Relaxed surfaces of AgHgBr3 (C2/m)

Miller indices refer to the conventional cell with roughly a = 6.5 Å, b = 14.0 Å, c = 7.0 Å, beta = 106.0°. A slab's termination, or an adsorbate's site, needn't be the most stable one. Unless it was free, the lattice is the bulk crystal's, which may come from another functional.

A (001) slab (4 Ag, 12 Br and 4 Hg atoms), relaxed in r2SCAN+D4 with the first 8 atoms held:
20
Lattice="6.4925 0 0 -3.2463 6.9824 0 0 0 26.3797" pbc="T T F"
Br 1.38 0 11.415
Br 4.618 2.425 11.505
Br 1.372 4.557 11.505
Ag 4.166 0 12.486
Ag 0.405 0 13.894
Br -0.047 2.425 14.875
Br 3.199 4.557 14.875
Br 3.191 0 14.964
Br 5.398 0 8.146
Br 2.002 2.378 8.256
Br -1.244 4.604 8.256
Ag 3.089 0 9.343
Hg -0.095 2.17 9.692
Hg 3.152 4.812 9.692
Hg 4.666 2.17 16.687
Hg 1.419 4.812 16.687
Ag 1.482 0 17.037
Br 2.569 2.378 18.124
Br -0.678 4.604 18.124
Br 5.665 0 18.234

A (010) slab (4 Ag, 12 Br and 4 Hg atoms), relaxed in r2SCAN+D4:
20
Lattice="6.4925 0 0 -1.9216 6.694 0 0 0 26.2333" pbc="T T F"
Br 4.633 1.588 7.135
Br -0.063 5.106 7.135
Hg 0 0 7.652
Ag 4.195 2.596 9.55
Ag 0.376 4.098 9.55
Br 1.366 1.616 9.654
Br 3.205 5.078 9.654
Hg 0 0 11.734
Br 4.607 1.655 12.021
Br -0.036 5.039 12.021
Br 1.361 1.655 14.213
Br 3.21 5.039 14.213
Hg 3.246 0 14.499
Br 4.612 1.616 16.58
Br -0.041 5.078 16.58
Ag 0.949 2.596 16.684
Ag 3.622 4.098 16.684
Hg 3.246 0 18.581
Br 1.387 1.588 19.098
Br 3.184 5.106 19.098

A (041) slab (8 Ag, 24 Br and 8 Hg atoms), relaxed in r2SCAN+D4:
40
Lattice="6.4925 0 0 -0.597 15.0995 0 0 0 29.5245" pbc="T T F"
Br 1.175 14.855 7.351
Hg 6.273 0.826 8.337
Br 4.408 2.412 8.804
Br 4.505 13.53 9.484
Ag 2.263 14.809 9.989
Br 0.033 5.79 10.125
Br 1.105 1.485 11.055
Hg 4.661 6.947 11.337
Ag 4.851 2.463 11.507
Br 2.773 8.559 11.609
Br 1.225 12.551 11.579
Ag 0.77 4.09 11.999
Hg 5.658 13.943 12.041
Br 3.452 4.539 12.412
Br 4.423 0.276 13.064
Br 4.435 11.45 13.595
Br 6.01 7.429 13.885
Ag 2.307 8.374 14.212
Hg 2.407 12.762 14.395
Br 0.105 3.364 14.483
Br 0.623 14.442 15.042
Hg 4.813 5.044 15.13
Ag 4.914 9.432 15.313
Br 1.21 10.377 15.64
Br 2.786 6.355 15.93
Br 3.394 2.431 16.461
Br 3.768 13.267 17.112
Hg 1.562 3.863 17.483
Ag -0.043 13.716 17.525
Br 5.996 5.255 17.946
Br 4.447 9.247 17.916
Ag 2.966 0.243 18.018
Hg 2.559 10.859 18.188
Br 0.219 1.222 18.469
Br 0.695 12.015 19.399
Ag 4.958 2.997 19.535
Br 2.715 4.276 20.04
Br 3.409 0.295 20.721
Hg 1.544 1.88 21.188
Br 6.046 2.95 22.173

A (130) slab (6 Ag, 18 Br and 6 Hg atoms), relaxed in r2SCAN+D4:
30
Lattice="6.9644 0 0 2.6871 11.6781 0 0 0 27.3568" pbc="T T F"
Br 4.32 11.215 7.219
Hg 9.273 10.466 8.486
Br 5.374 1.336 9.028
Br 7.262 9.078 9.024
Ag 2.896 0.47 9.411
Br 2.841 6.584 10.69
Br 1.858 2.618 10.806
Br 3.777 10.405 11.115
Ag 6.546 10.262 11.325
Hg 6.728 1.4 11.571
Hg 7.853 5.486 11.791
Br 5.664 4.357 12.291
Ag 3.897 7.863 12.757
Br 4.737 0.528 12.892
Br 6.588 8.053 12.945
Br 2.168 5.299 14.412
Br 1.332 1.146 14.465
Ag 4.859 5.488 14.6
Br 3.092 8.995 15.066
Hg 7.867 7.866 15.566
Hg 6.305 0.273 15.786
Ag 2.21 3.089 16.032
Br 4.979 2.947 16.242
Br 6.898 10.734 16.551
Br 5.915 6.767 16.667
Ag 3.173 1.203 17.946
Br 0.695 0.337 18.329
Br 1.494 4.274 18.333
Hg 6.448 2.886 18.87
Br 4.436 2.137 20.138

A (13-1) slab (8 Ag, 24 Br and 8 Hg atoms), relaxed in r2SCAN+D4:
40
Lattice="8.1058 0 0 2.614 10.6507 0 0 0 28.3514" pbc="T T F"
Br 7.927 2.958 7.264
Br 6.41 6.912 7.302
Br 2.587 9.327 7.382
Ag 4.729 8.595 8.696
Hg 7.781 1.144 8.937
Hg 6.41 5.075 8.982
Ag 9.933 7.995 9.533
Br 5.784 3.154 10.483
Br 6.293 9.824 10.541
Br 2.029 2.694 10.648
Br 4.129 6.6 10.67
Br 8.372 6.312 10.795
Br 10.077 10.41 11.006
Ag 2.558 4.883 12.027
Hg 6.321 7.88 12.182
Hg 1.795 1.077 12.573
Ag 5.422 4.039 12.97
Br 7.906 2.749 14.046
Br 4.174 9.67 14.01
Br 6.063 6.317 14.175
Br 8.318 9.44 14.176
Br 3.861 2.357 14.305
Br 2.101 6.087 14.342
Ag 6.345 1.067 15.381
Hg 1.866 4.03 15.778
Hg 8.059 7.877 16.169
Ag 1.104 0.223 16.324
Br 4.304 5.347 17.345
Br 6.009 9.445 17.556
Br 1.633 2.413 17.704
Br 10.252 9.157 17.681
Br 8.088 5.933 17.81
Br 5.983 1.952 17.869
Ag 4.448 7.762 18.818
Hg 5.357 0.031 19.369
Hg 3.986 3.963 19.414
Ag 9.652 7.162 19.656
Br 3.688 6.43 20.969
Br 7.971 8.845 21.05
Br 3.84 2.149 21.087
